Relaxed point defects in Sn5ZrZnO13 (C2/m)

Each is one defect in a periodic cell, named by the atoms that it adds and removes. Nearby atoms may have rearranged, and its site needn't be the most stable one. Unless it was free, the lattice is the bulk crystal's, which may come from another functional.

O in place of one Zn atom (O105Sn40Zn7Zr8, charge -2), loosely relaxed in r2SCAN:
160
Lattice="-0.4935 -6.4234 6.7623 0.4935 -6.4234 -6.7623 22.7428 -1.6059 0.0767" pbc="T T T"
Sn 14.715 -8.012 -5.653
O 16.792 -8.025 -5.429
Sn 18.073 -6.412 -5.363
O 19.399 -8.018 -5.279
Sn 21.441 -8.023 -5.113
O 0.754 -6.424 -5.038
Sn 2.071 -8.024 -4.944
O 3.357 -6.417 -4.847
Sn 5.437 -6.425 -4.706
O 7.468 -6.435 -4.576
Zr 8.944 -8.035 -4.436
O 14.596 -9.629 -4.329
O 14.65 -6.414 -4.329
O 10.178 -6.236 -4.25
O 10.854 -7.454 -3.855
O 21.355 -9.628 -3.797
O 21.356 -6.418 -3.797
O 5.267 -8.027 -3.392
O 5.283 -4.816 -3.392
O 18.012 -9.625 -3.294
O 18.014 -6.414 -3.295
O 1.889 -8.026 -2.877
O 1.883 -4.814 -2.878
O 8.532 -8.022 -2.389
O 8.582 -4.791 -2.391
Zr 14.442 -6.416 -2.282
Zr 14.452 -3.196 -2.255
O 13.154 -11.22 -2.236
O 15.838 -11.242 -2.204
Zr 14.467 -9.635 -2.246
O 13.173 -8.036 -2.226
O 15.834 -8.011 -2.185
O 13.137 -4.805 -2.245
O 15.825 -4.813 -2.193
Sn 17.847 -11.234 -1.987
Sn 17.845 -8.018 -1.986
Sn 17.839 -4.809 -1.989
O 19.906 -11.235 -1.812
O 19.905 -8.023 -1.811
O 19.902 -4.811 -1.816
Sn 21.194 -9.63 -1.729
Sn 21.191 -6.417 -1.73
Sn 21.192 -3.206 -1.73
O 22.497 -11.236 -1.639
Sn 1.801 -9.633 -1.566
O 22.495 -8.023 -1.637
Sn 1.799 -6.42 -1.565
O 22.495 -4.812 -1.635
Sn 1.801 -3.208 -1.566
O 3.84 -9.64 -1.427
Zn 11.463 -8.002 -1.393
O 3.837 -6.418 -1.417
O 3.841 -3.21 -1.425
Sn 5.163 -11.242 -1.328
Sn 5.142 -8.03 -1.327
Sn 5.152 -4.811 -1.324
O 6.432 -9.63 -1.212
O 6.427 -6.422 -1.246
Zn 11.564 -4.767 -1.171
O 6.44 -3.202 -1.211
Sn 8.503 -9.635 -1.09
Sn 8.489 -6.413 -1.097
Sn 8.516 -3.2 -1.064
Zn 11.591 -11.304 -1.046
O 10.533 -9.621 -0.904
O 10.526 -6.389 -0.86
O 10.537 -3.184 -0.852
O 17.773 -12.838 -0.663
O 17.768 -9.626 -0.665
O 17.773 -6.412 -0.662
O 17.77 -3.205 -0.665
O 1.697 -11.24 -0.253
O 1.695 -8.027 -0.252
O 1.695 -4.813 -0.251
O 1.703 -1.602 -0.253
O 14.461 -12.829 -0.18
O 14.468 -9.612 -0.165
O 14.402 -6.403 -0.172
O 14.472 -3.226 -0.173
O 8.424 -11.256 0.199
O 8.369 -8.025 0.202
O 8.321 -4.823 0.195
O 8.48 -1.564 0.229
O 21.065 -12.842 0.338
O 21.066 -9.63 0.339
O 21.064 -6.417 0.34
O 21.064 -3.205 0.339
O 4.965 -11.245 0.734
O 4.944 -8.033 0.732
O 4.973 -4.815 0.74
O 4.954 -1.601 0.733
O 12.235 -11.195 0.81
O 12.183 -8.012 0.819
O 12.278 -1.626 0.762
O 12.191 -4.787 0.867
Sn 14.196 -11.236 1.119
Sn 14.212 -8.018 1.106
Sn 14.23 -4.803 1.123
Zn 11.203 -9.658 1.201
Zn 11.175 -6.407 1.191
O 16.287 -11.228 1.339
O 16.292 -8.009 1.34
O 16.302 -4.815 1.349
Zn 11.23 -3.088 1.298
Sn 17.577 -9.626 1.398
Sn 17.598 -6.416 1.402
Sn 17.592 -3.203 1.399
O 18.901 -11.231 1.483
O 18.906 -8.026 1.481
O 18.91 -4.808 1.484
Sn 20.942 -11.237 1.649
Sn 20.945 -8.024 1.649
O 0.253 -9.636 1.723
O 0.254 -6.418 1.722
Sn 20.95 -4.81 1.65
O 0.261 -3.202 1.724
Sn 1.562 -11.242 1.817
Sn 1.551 -8.029 1.816
Sn 1.559 -4.809 1.817
O 2.846 -9.634 1.911
O 2.842 -6.42 1.913
O 2.862 -3.212 1.913
Sn 4.909 -9.637 2.051
Sn 4.896 -6.428 2.055
Sn 4.938 -3.202 2.054
O 6.936 -9.655 2.181
O 6.909 -6.464 2.191
O 6.967 -3.161 2.187
Zr 8.292 -11.223 2.287
O 9.625 -9.611 2.286
Zr 8.314 -8.029 2.299
O 9.596 -6.431 2.262
Zr 8.249 -4.828 2.291
O 9.631 -3.379 2.271
O 14.091 -9.61 2.43
O 14.072 -6.414 2.421
O 20.863 -9.63 2.964
O 20.862 -6.418 2.964
O 4.765 -8.037 3.368
O 4.795 -4.813 3.366
O 17.512 -9.625 3.467
O 17.528 -6.417 3.469
O 1.389 -8.026 3.882
O 1.388 -4.815 3.882
O 7.99 -4.786 4.344
O 8.022 -8.064 4.352
O 12.654 -8.027 4.514
Zr 13.94 -6.413 4.509
O 15.335 -8.016 4.568
Sn 17.348 -8.02 4.777
O 19.41 -8.024 4.949
Sn 20.699 -6.419 5.032
O 22.003 -8.025 5.125
Sn 1.31 -6.42 5.196
O 3.353 -6.419 5.328
Sn 4.663 -8.026 5.435
O 10.023 -6.404 5.434
O 5.958 -6.427 5.536
Sn 8.045 -6.419 5.635
Zn 11.087 -7.941 5.695

O in place of one Zn atom (O105Sn40Zn7Zr8, charge +1, atomic moments summing to 0.9 μB), loosely relaxed in r2SCAN:
160
Lattice="-0.4935 -6.4234 6.7623 0.4935 -6.4234 -6.7623 22.7428 -1.6059 0.0767" pbc="T T T"
Sn 14.806 -7.96 -5.551
O 16.813 -8.002 -5.436
O 12.303 -7.774 -5.44
O 19.399 -8 -5.264
Sn 21.447 -8.016 -5.121
O 0.757 -6.423 -5.051
Sn 2.041 -8.03 -4.962
O 3.366 -6.437 -4.873
O 11.804 -6.742 -4.651
Sn 5.412 -6.446 -4.722
O 10.44 -6.671 -4.6
Zr 8.656 -8.17 -4.497
O 7.531 -6.434 -4.546
O 14.488 -9.551 -4.305
O 14.61 -6.389 -4.282
O 21.354 -9.625 -3.81
O 21.355 -6.41 -3.808
O 5.353 -8.052 -3.413
O 5.322 -4.845 -3.413
O 17.952 -9.607 -3.293
O 17.946 -6.389 -3.291
O 1.92 -8.037 -2.891
O 1.925 -4.825 -2.889
O 8.699 -8.042 -2.418
O 8.745 -4.866 -2.412
O 13.116 -11.204 -2.198
O 15.786 -11.214 -2.152
Zr 14.434 -9.605 -2.192
O 13.125 -7.985 -2.21
O 15.798 -7.996 -2.15
Zr 14.46 -6.39 -2.202
O 13.119 -4.778 -2.249
O 15.788 -4.762 -2.097
Sn 17.837 -11.211 -1.978
Sn 17.844 -7.999 -1.978
Sn 17.842 -4.784 -1.975
O 19.894 -11.224 -1.829
O 19.896 -8.013 -1.828
O 19.895 -4.801 -1.828
Sn 21.195 -9.624 -1.74
O 22.499 -8.021 -1.65
Sn 21.195 -6.411 -1.74
O 22.5 -11.234 -1.647
Sn 1.807 -9.642 -1.578
Sn 1.804 -6.433 -1.578
O 22.498 -4.808 -1.647
Sn 1.8 -3.219 -1.578
O 3.875 -9.652 -1.432
O 3.869 -6.453 -1.436
O 3.863 -3.229 -1.424
Sn 5.164 -11.261 -1.346
O 6.489 -9.657 -1.252
Sn 5.169 -8.052 -1.34
O 6.482 -6.44 -1.271
Sn 5.143 -4.844 -1.343
O 6.468 -3.25 -1.277
Zn 11.565 -4.83 -1.179
Sn 8.544 -9.665 -1.097
Zn 11.565 -8.075 -1.138
Sn 8.527 -6.456 -1.093
Sn 8.502 -3.257 -1.1
Zn 11.605 -11.34 -0.978
O 10.553 -9.67 -0.796
O 10.562 -6.439 -0.814
O 10.57 -3.179 -0.844
O 17.745 -12.816 -0.659
O 17.735 -9.605 -0.661
O 17.733 -6.391 -0.66
O 17.75 -3.178 -0.657
O 1.732 -11.247 -0.265
O 1.725 -8.037 -0.265
O 1.726 -4.826 -0.266
O 1.726 -1.611 -0.265
O 14.268 -12.858 -0.125
O 14.368 -9.579 -0.127
O 14.304 -6.36 -0.123
O 14.156 -3.084 -0.114
O 8.443 -11.29 0.226
O 8.397 -8.061 0.205
O 8.425 -4.844 0.21
O 8.377 -1.65 0.205
O 21.052 -12.833 0.331
O 21.053 -9.622 0.33
O 21.052 -6.411 0.33
O 21.051 -3.2 0.331
O 5.048 -11.269 0.728
O 5.031 -8.059 0.728
O 5.004 -4.845 0.722
O 5.061 -1.629 0.732
O 12.228 -11.197 0.898
O 12.18 -8.024 0.922
O 12.135 -4.755 0.902
Sn 14.218 -11.201 1.164
Sn 14.223 -7.98 1.173
Zn 11.195 -6.412 1.25
Sn 14.19 -4.747 1.164
Zn 11.039 -3.195 1.156
O 16.273 -11.221 1.315
Zn 11.203 -9.667 1.292
O 16.267 -7.986 1.334
O 16.249 -4.755 1.315
Sn 17.623 -12.808 1.407
Sn 17.583 -9.602 1.403
Sn 17.576 -6.388 1.403
Sn 17.622 -3.187 1.408
O 18.895 -11.202 1.496
O 18.88 -8 1.491
O 18.888 -4.801 1.493
Sn 20.95 -11.227 1.641
Sn 20.935 -8.017 1.64
Sn 20.947 -4.807 1.64
O 0.26 -9.642 1.712
O 0.251 -6.427 1.709
O 0.258 -3.212 1.708
Sn 1.557 -11.25 1.802
Sn 1.541 -8.034 1.801
Sn 1.539 -4.826 1.8
O 2.852 -9.645 1.887
O 2.85 -6.436 1.89
O 2.842 -3.218 1.889
Sn 4.876 -9.662 2.035
Sn 4.886 -6.45 2.04
Sn 4.859 -3.245 2.035
O 6.954 -9.693 2.204
O 6.938 -6.461 2.209
O 6.917 -3.287 2.195
Zr 8.257 -11.185 2.269
Zr 8.283 -8.039 2.279
O 9.628 -6.475 2.333
Zr 8.304 -4.89 2.319
O 9.57 -3.252 2.339
O 9.63 -9.649 2.358
O 14.098 -9.59 2.474
O 14.035 -6.358 2.458
O 20.861 -9.622 2.954
O 20.859 -6.411 2.953
O 4.818 -8.062 3.351
O 4.799 -4.842 3.351
O 17.44 -9.605 3.47
O 17.442 -6.391 3.468
O 1.425 -8.036 3.872
O 1.425 -4.824 3.871
O 8.164 -8.098 4.353
O 12.595 -8.002 4.423
O 8.097 -4.828 4.36
Zr 13.95 -9.594 4.529
Zr 13.93 -6.38 4.535
O 15.285 -7.989 4.647
Sn 17.341 -7.997 4.784
O 19.398 -8.012 4.93
Sn 20.699 -9.621 5.023
Sn 20.699 -6.411 5.023
Zn 10.852 -8.025 5.113
O 22.005 -8.02 5.118
Sn 1.312 -6.43 5.184
O 3.376 -6.442 5.337
Sn 4.661 -8.052 5.418
O 5.984 -6.452 5.497
Sn 8.026 -6.459 5.664
O 10.021 -6.458 5.655

O in place of one Zn atom (O105Sn40Zn7Zr8, charge -1, atomic moments summing to 0.9 μB), loosely relaxed in r2SCAN:
160
Lattice="-0.4935 -6.4234 6.7623 0.4935 -6.4234 -6.7623 22.7428 -1.6059 0.0767" pbc="T T T"
O 12.706 -8.065 -5.902
Sn 14.686 -8.026 -5.613
O 16.771 -8.034 -5.425
Sn 18.057 -6.421 -5.358
O 19.387 -8.021 -5.27
Sn 21.43 -8.025 -5.119
Sn 2.062 -8.02 -4.956
O 0.749 -6.425 -5.047
O 3.357 -6.407 -4.865
Sn 5.421 -6.422 -4.72
O 7.467 -6.447 -4.57
Zr 8.896 -8.049 -4.491
O 10.231 -6.215 -4.471
O 14.579 -9.646 -4.305
O 14.633 -6.427 -4.302
O 10.99 -7.226 -4.032
O 21.357 -9.63 -3.803
O 21.359 -6.42 -3.803
O 5.278 -8.02 -3.408
O 5.309 -4.804 -3.413
O 17.99 -9.633 -3.289
O 17.987 -6.42 -3.289
O 1.91 -8.022 -2.885
O 1.897 -4.811 -2.888
O 8.687 -8.005 -2.425
O 8.652 -4.823 -2.434
Zr 14.446 -6.426 -2.255
O 13.131 -4.816 -2.252
O 15.823 -11.25 -2.167
O 13.144 -11.231 -2.223
Zr 14.464 -9.645 -2.222
O 13.143 -8.042 -2.213
O 15.821 -8.022 -2.162
O 15.811 -4.819 -2.15
Zr 14.447 -3.201 -2.228
Sn 17.84 -11.24 -1.979
Sn 17.838 -8.026 -1.981
Sn 17.832 -4.815 -1.98
O 19.903 -11.237 -1.817
O 19.902 -8.025 -1.819
O 19.899 -4.814 -1.821
Sn 21.191 -9.631 -1.735
Sn 21.189 -6.418 -1.736
Sn 21.189 -3.208 -1.736
O 22.5 -11.235 -1.645
Sn 1.803 -9.63 -1.574
O 22.499 -8.024 -1.643
Sn 1.802 -6.416 -1.574
O 22.499 -4.812 -1.642
Sn 1.803 -3.205 -1.575
O 3.856 -9.635 -1.428
O 3.855 -6.408 -1.431
O 3.859 -3.209 -1.436
Sn 5.174 -11.233 -1.344
Sn 5.151 -8.021 -1.341
O 6.459 -6.422 -1.282
Sn 5.168 -4.808 -1.339
O 6.462 -9.614 -1.25
Zn 11.569 -8.05 -1.158
Zn 11.575 -4.803 -1.177
O 6.469 -3.202 -1.249
Sn 8.532 -9.625 -1.107
Sn 8.519 -6.417 -1.106
Sn 8.542 -3.206 -1.099
Zn 11.613 -11.311 -1.011
O 10.538 -9.645 -0.845
O 10.55 -6.42 -0.84
O 10.551 -3.206 -0.849
O 17.764 -12.845 -0.657
O 17.762 -9.631 -0.659
O 17.768 -6.42 -0.656
O 17.765 -3.208 -0.658
O 1.707 -11.236 -0.262
O 1.71 -8.022 -0.261
O 1.711 -4.809 -0.261
O 1.72 -1.599 -0.262
O 14.409 -12.85 -0.148
O 14.422 -9.617 -0.141
O 14.363 -6.425 -0.146
O 14.405 -3.227 -0.143
O 8.393 -11.255 0.199
O 8.371 -8.021 0.187
O 8.345 -4.816 0.177
O 8.474 -1.569 0.206
O 21.063 -12.844 0.334
O 21.062 -9.631 0.334
O 21.062 -6.418 0.334
O 21.06 -3.206 0.334
O 5.013 -11.232 0.727
O 4.958 -8.018 0.718
O 5.008 -4.803 0.727
O 4.983 -1.594 0.717
O 12.221 -11.227 0.854
O 12.17 -8.05 0.903
O 12.196 -4.828 0.874
Sn 14.187 -11.245 1.149
Sn 14.224 -8.029 1.149
Sn 14.237 -4.817 1.149
Zn 11.198 -6.424 1.25
O 16.273 -11.234 1.339
Zn 11.185 -9.719 1.275
O 16.29 -8.016 1.347
O 16.296 -4.821 1.343
Zn 11.224 -3.193 1.262
Sn 17.571 -9.634 1.404
Sn 17.596 -6.421 1.407
Sn 17.583 -3.206 1.405
O 18.889 -11.24 1.489
O 18.899 -8.032 1.49
O 18.902 -4.81 1.491
Sn 20.93 -11.238 1.642
Sn 20.937 -8.025 1.643
Sn 20.944 -4.811 1.644
O 0.246 -9.63 1.714
O 0.251 -6.411 1.714
O 0.261 -3.198 1.714
Sn 1.539 -11.24 1.805
Sn 1.535 -8.018 1.805
Sn 1.55 -4.804 1.806
O 2.827 -9.63 1.892
O 2.843 -6.411 1.896
O 2.864 -3.206 1.895
Sn 4.858 -9.617 2.033
Sn 4.891 -6.414 2.041
Sn 4.924 -3.192 2.038
Zr 8.129 -11.14 2.249
O 6.895 -9.589 2.173
O 6.915 -6.44 2.185
O 6.97 -3.129 2.174
O 9.562 -9.63 2.286
Zr 8.333 -7.982 2.289
O 9.597 -6.396 2.275
Zr 8.241 -4.811 2.277
O 9.613 -3.316 2.269
O 14.064 -6.423 2.448
O 14.088 -9.62 2.46
O 20.864 -9.631 2.958
O 20.866 -6.418 2.959
O 4.764 -8.023 3.351
O 4.813 -4.798 3.351
O 17.491 -9.633 3.473
O 17.506 -6.421 3.474
O 1.406 -8.023 3.874
O 1.407 -4.81 3.874
O 8.053 -8.061 4.334
O 8.021 -4.774 4.33
Zr 13.938 -6.424 4.539
O 12.637 -8.033 4.551
O 15.323 -8.025 4.593
Sn 17.341 -8.026 4.781
O 19.407 -8.026 4.942
Sn 20.698 -6.42 5.027
O 22.007 -8.026 5.118
Sn 1.312 -6.416 5.187
O 3.367 -6.41 5.326
Sn 4.669 -8.023 5.418
O 5.973 -6.423 5.51
O 10.019 -6.404 5.495
Sn 8.045 -6.413 5.619
Zn 11.095 -7.936 5.757

O in place of one Zr atom (O105Sn40Zn8Zr7, charge -2), loosely relaxed in r2SCAN:
160
Lattice="-0.4935 -6.4234 6.7623 0.4935 -6.4234 -6.7623 22.7428 -1.6059 0.0767" pbc="T T T"
Zn 11.798 -6.545 -5.925
Sn 14.725 -8.042 -5.577
O 12.736 -8.083 -5.512
O 16.786 -8.029 -5.431
O 19.386 -8.038 -5.252
Sn 18.09 -6.427 -5.349
Sn 21.437 -8.033 -5.099
O 0.734 -6.424 -5.022
Sn 2.048 -8.034 -4.926
O 10.143 -6.245 -4.9
Sn 2.052 -4.811 -4.925
O 3.316 -6.422 -4.834
Sn 5.374 -6.418 -4.679
Zr 8.68 -7.922 -4.485
O 7.316 -6.602 -4.537
O 14.693 -9.674 -4.286
O 14.655 -6.395 -4.295
O 21.33 -9.64 -3.787
O 21.332 -6.424 -3.787
O 5.169 -8.048 -3.355
O 5.226 -4.813 -3.369
O 17.957 -9.645 -3.283
O 17.968 -6.424 -3.284
O 1.863 -8.032 -2.859
O 1.851 -4.817 -2.862
O 8.75 -8.015 -2.386
O 8.727 -4.833 -2.352
O 8.606 -11.224 -2.283
O 13.125 -11.228 -2.273
O 13.11 -4.825 -2.253
Zr 14.468 -9.642 -2.236
O 13.136 -8.048 -2.219
O 15.811 -8.022 -2.155
Zr 14.43 -6.422 -2.237
Zr 14.405 -3.205 -2.223
O 15.8 -11.274 -2.121
O 15.792 -4.808 -2.139
Sn 17.827 -11.25 -1.967
Sn 17.836 -8.032 -1.975
Sn 17.819 -4.82 -1.969
O 19.883 -11.245 -1.811
O 19.886 -8.034 -1.814
O 19.879 -4.822 -1.807
Sn 21.185 -9.64 -1.719
Sn 21.184 -6.426 -1.719
Sn 21.178 -3.215 -1.719
O 22.479 -11.245 -1.622
O 22.479 -8.033 -1.624
O 22.477 -4.818 -1.625
Sn 1.798 -9.637 -1.544
Sn 1.794 -6.422 -1.548
Sn 1.795 -3.214 -1.547
O 3.839 -9.645 -1.39
O 3.828 -6.41 -1.396
O 3.826 -3.228 -1.394
Sn 5.153 -11.243 -1.292
Zn 11.51 -11.24 -1.271
Sn 5.131 -8.025 -1.296
Sn 5.162 -4.822 -1.309
Sn 5.132 -1.613 -1.301
O 6.468 -9.629 -1.193
O 6.449 -6.444 -1.216
Zn 11.493 -4.792 -1.212
O 6.435 -3.209 -1.219
Sn 8.522 -9.582 -1.069
Zn 11.576 -8.07 -1.108
Sn 8.538 -6.378 -1.118
Sn 8.516 -3.277 -1.126
O 10.588 -3.125 -0.877
O 10.593 -6.44 -0.791
O 10.537 -9.675 -0.738
O 17.75 -9.636 -0.654
O 17.751 -6.43 -0.653
O 17.749 -3.213 -0.651
O 17.757 -12.857 -0.649
O 1.665 -11.241 -0.235
O 1.679 -8.029 -0.236
O 1.658 -4.819 -0.236
O 1.667 -1.607 -0.235
O 14.329 -12.872 -0.141
O 14.41 -9.64 -0.146
O 14.387 -6.425 -0.148
O 14.358 -3.204 -0.141
O 8.465 -8 0.214
O 8.407 -1.656 0.196
O 21.035 -12.85 0.35
O 8.385 -11.319 0.312
O 21.033 -9.638 0.348
O 21.036 -6.428 0.349
O 8.391 -4.819 0.276
O 21.032 -3.215 0.349
O 4.906 -8.009 0.749
O 4.877 -1.622 0.743
O 4.932 -11.24 0.75
O 12.205 -11.24 0.817
O 4.987 -4.817 0.766
O 12.22 -8.043 0.874
O 12.18 -4.814 0.88
Sn 14.231 -11.245 1.137
Sn 14.229 -8.033 1.149
Sn 14.204 -4.822 1.142
Zn 11.102 -3.176 1.124
O 16.295 -11.245 1.321
O 16.287 -8.036 1.347
Zn 11.152 -6.445 1.263
O 16.284 -4.828 1.319
Zn 11.186 -9.699 1.407
Sn 17.595 -9.64 1.411
Sn 17.586 -6.427 1.411
Sn 17.581 -3.22 1.413
O 18.899 -11.244 1.501
O 18.894 -8.031 1.501
O 18.892 -4.822 1.504
O 9.182 -11.337 1.6
Sn 20.951 -11.243 1.662
O 0.251 -9.627 1.739
Sn 20.948 -8.034 1.663
O 0.249 -6.435 1.742
Sn 20.941 -4.821 1.662
O 0.238 -3.215 1.741
Sn 1.59 -8.029 1.839
Sn 1.551 -4.824 1.836
O 2.854 -9.639 1.929
O 2.852 -6.408 1.934
O 2.828 -3.224 1.927
Sn 4.952 -9.638 2.083
Sn 4.943 -6.427 2.09
Sn 4.899 -3.203 2.082
O 6.91 -9.468 2.174
Zr 8.29 -8.13 2.298
O 6.969 -6.417 2.281
Zr 8.331 -4.789 2.335
O 6.924 -3.163 2.265
O 9.605 -3.161 2.327
O 9.653 -6.312 2.41
O 14.075 -9.65 2.451
O 14.093 -6.425 2.453
O 10.106 -8.998 2.774
O 20.833 -9.638 2.975
O 20.838 -6.428 2.975
O 4.72 -8.016 3.403
O 4.781 -4.812 3.404
O 17.469 -9.641 3.477
O 17.47 -6.429 3.478
O 1.377 -8.028 3.904
O 1.367 -4.818 3.904
O 8.129 -8.041 4.388
Zn 10.625 -8.169 4.501
O 12.608 -8.031 4.461
Zr 13.909 -6.444 4.531
O 15.296 -8.034 4.613
Sn 17.327 -8.035 4.789
O 19.386 -8.033 4.951
Sn 20.689 -6.429 5.044
O 21.984 -8.034 5.138
Sn 1.302 -6.424 5.217
O 3.341 -6.418 5.366
O 5.961 -6.425 5.557
Sn 8.022 -6.491 5.676
O 10.107 -6.527 5.677

O in place of one Zr atom (O105Sn40Zn8Zr7, charge -4), loosely relaxed in r2SCAN:
160
Lattice="-0.4935 -6.4234 6.7623 0.4935 -6.4234 -6.7623 22.7428 -1.6059 0.0767" pbc="T T T"
Zn 11.791 -6.53 -5.929
O 12.754 -8.101 -5.665
Sn 14.722 -8.032 -5.607
O 16.802 -8.015 -5.462
Sn 18.084 -6.414 -5.365
O 19.395 -8.025 -5.264
Sn 21.444 -8.024 -5.111
O 0.74 -6.423 -5.028
Sn 2.088 -8.025 -4.927
Sn 2.065 -4.811 -4.93
O 3.338 -6.408 -4.836
O 10.287 -6.203 -4.792
Sn 5.458 -6.418 -4.661
O 7.381 -6.623 -4.467
Zr 8.926 -7.798 -4.356
O 14.782 -9.625 -4.283
O 14.652 -6.394 -4.309
O 21.33 -9.628 -3.796
O 21.329 -6.415 -3.8
O 10.607 -6.676 -3.407
O 5.206 -4.809 -3.355
O 17.968 -9.626 -3.296
O 5.131 -8.034 -3.35
O 17.973 -6.408 -3.299
O 1.844 -8.021 -2.863
O 1.836 -4.808 -2.868
O 13.155 -11.214 -2.265
O 8.579 -8.086 -2.288
O 8.762 -4.814 -2.307
O 13.012 -4.815 -2.345
Zr 14.466 -9.621 -2.247
O 13.137 -8.058 -2.221
O 15.798 -7.976 -2.151
Zr 14.333 -6.39 -2.249
Zn 10.87 -4.911 -2.238
O 15.747 -4.798 -2.153
Zr 14.295 -3.216 -2.234
O 15.815 -11.258 -2.134
Sn 17.819 -11.238 -1.986
Sn 17.804 -8.013 -1.988
Sn 17.769 -4.808 -1.989
O 19.879 -11.234 -1.827
O 19.873 -8.022 -1.827
O 19.858 -4.811 -1.829
Sn 21.175 -9.626 -1.732
Sn 21.162 -6.411 -1.733
Sn 21.155 -3.207 -1.733
O 22.467 -11.235 -1.634
O 22.466 -8.017 -1.637
Sn 1.789 -6.412 -1.551
O 22.463 -4.807 -1.637
Sn 1.789 -3.204 -1.551
Sn 1.787 -9.629 -1.549
O 3.803 -9.643 -1.375
O 3.809 -6.4 -1.383
O 3.813 -3.213 -1.39
Sn 5.157 -11.237 -1.279
Zn 11.493 -11.211 -1.306
Sn 5.124 -8.023 -1.292
Zn 11.473 -7.964 -1.268
Sn 5.162 -4.806 -1.292
O 6.404 -9.621 -1.187
O 6.418 -6.429 -1.208
O 6.428 -3.189 -1.224
Sn 8.502 -6.414 -1.061
Sn 8.515 -3.219 -1.051
Sn 8.494 -9.667 -0.99
O 10.601 -3.238 -1.005
O 10.58 -9.607 -0.809
O 10.553 -6.361 -0.783
O 17.774 -12.844 -0.664
O 17.766 -9.625 -0.668
O 17.768 -6.41 -0.664
O 17.765 -3.208 -0.663
O 14.384 -12.85 -0.152
O 1.631 -11.235 -0.241
O 14.454 -9.626 -0.152
O 1.643 -8.018 -0.242
O 14.381 -6.394 -0.159
O 1.636 -4.807 -0.243
O 14.371 -3.218 -0.155
O 1.647 -1.599 -0.242
O 8.471 -11.234 0.239
O 21.034 -12.841 0.336
O 21.034 -9.627 0.334
O 8.442 -8.023 0.275
O 21.033 -6.415 0.337
O 8.295 -4.815 0.257
O 21.029 -3.206 0.337
O 8.456 -1.599 0.254
O 4.922 -11.238 0.772
O 12.212 -11.21 0.798
O 4.871 -8.003 0.755
O 12.211 -8.009 0.848
O 4.96 -4.802 0.771
O 4.872 -1.608 0.751
Zn 11.139 -3.242 0.936
Sn 14.213 -11.228 1.131
Sn 14.203 -8.018 1.126
Zn 11.137 -6.377 1.17
O 12.223 -4.806 1.205
Sn 14.194 -4.81 1.165
O 16.299 -11.236 1.317
Zn 11.133 -9.639 1.283
O 16.294 -8.024 1.312
O 16.297 -4.814 1.303
Sn 17.579 -9.627 1.394
Sn 17.576 -6.417 1.398
Sn 17.578 -3.208 1.4
O 18.903 -11.229 1.484
O 18.899 -8.022 1.489
O 18.9 -4.813 1.503
Sn 20.95 -11.233 1.65
O 0.246 -9.623 1.734
Sn 20.947 -8.022 1.65
O 0.244 -6.417 1.734
Sn 20.948 -4.81 1.652
O 0.246 -3.199 1.735
Sn 1.587 -8.017 1.833
Sn 1.573 -4.806 1.832
O 2.841 -9.632 1.924
O 2.845 -6.401 1.925
O 2.851 -3.215 1.925
Sn 4.95 -9.628 2.097
Sn 4.965 -6.417 2.101
Sn 4.984 -3.185 2.103
O 9.657 -3.167 2.231
O 6.879 -9.433 2.264
Zr 8.314 -8.13 2.35
O 6.962 -6.418 2.271
Zr 8.354 -4.743 2.337
O 6.972 -3.142 2.27
O 14.099 -9.629 2.447
O 9.64 -6.357 2.366
O 14.208 -6.442 2.464
O 10.093 -9.155 2.801
O 20.832 -9.628 2.962
O 20.838 -6.417 2.964
O 4.654 -8.004 3.407
O 4.745 -4.803 3.408
O 17.468 -9.631 3.462
O 17.476 -6.424 3.466
O 1.352 -8.02 3.896
O 1.341 -4.811 3.897
O 8.148 -7.981 4.448
O 12.588 -7.995 4.432
O 8.137 -4.797 4.389
Zn 10.595 -8.154 4.524
Zr 13.911 -6.436 4.517
O 15.276 -8.052 4.626
Sn 17.292 -8.029 4.776
O 19.371 -8.022 4.935
Sn 20.676 -6.422 5.031
O 21.969 -8.029 5.127
Sn 1.293 -6.415 5.213
O 3.314 -6.404 5.379
Sn 4.644 -8.017 5.469
O 5.933 -6.423 5.549
O 10.152 -6.511 5.658
Sn 8.036 -6.381 5.769
